Crystal record: SrHgPbSe3 (P-6)

SrHgPbSe3 was built from CaHgGeSe3 (P-6; itself a randomly generated crystal) by replacing Ge by Pb, then replacing Ca by Sr.

How was it computed?
The geometry is from PBE (VASP, 450 eV cutoff) under symmetry constraints.

Computing times, on virtual CPUs of a shared server
Method | k-points | One run
PBE (VASP) | 6×6×8 | 3.1 min on 1 CPU
One run is the wall time to compute the 6-atom cell from scratch, at fixed geometry with those k-points, plus any analysis of its bands, orbitals and charges, which differs between methods.

A machine-learned potential finds that this structure, once disturbed, distorts and gains at least 169 meV per atom. Spin-orbit coupling is left out of the properties listed below, though the crystal holds Hg and Pb. In PBE, the valence edge lies off the points of symmetry and was only roughly located, which at times puts the hole mass 10% or more off.

Where are the atoms?
The crystal is hexagonal (P-6). Its primitive cell in JSON:
{"lattice_angstrom": [[7.5564, 0.0, 0.0], [-3.7782, 6.544, 0.0], [0.0, 0.0, 4.8091]], "species": ["Sr", "Pb", "Se", "Se", "Se", "Hg"], "fractional": [[0.0, 0.0, 0.5], [0.6667, 0.3333, 0.0], [0.2832, 0.0388, 0.0], [0.9612, 0.2444, 0.0], [0.7556, 0.7168, 0.0], [0.3333, 0.6667, 0.5]]}

Sr has 6 Se at 3.13 Å; Hg has 6 Se at 3.86 Å; Pb has 3 Se at 2.63 Å.

What does the calculation predict?
Band gap (eV): PBE gives 0.69
Formation energy (eV/atom): PBE gives −0.535
Volume per atom (Å³): PBE gives 39.63
Harmonic-mean electron mass (m_e): PBE gives 0.487
Harmonic-mean hole mass (m_e): PBE gives 0.67

In PBE the gap is indirect; the valence edge is mainly Se p and Hg s; the conduction edge is mainly Se p. Local-orbital PBE in the program CP2K disagrees on the harmonic-mean electron mass, giving 0.641 m_e. The machine-learned potential SevenNet-0 has no result, as it relaxes the crystal to another structure.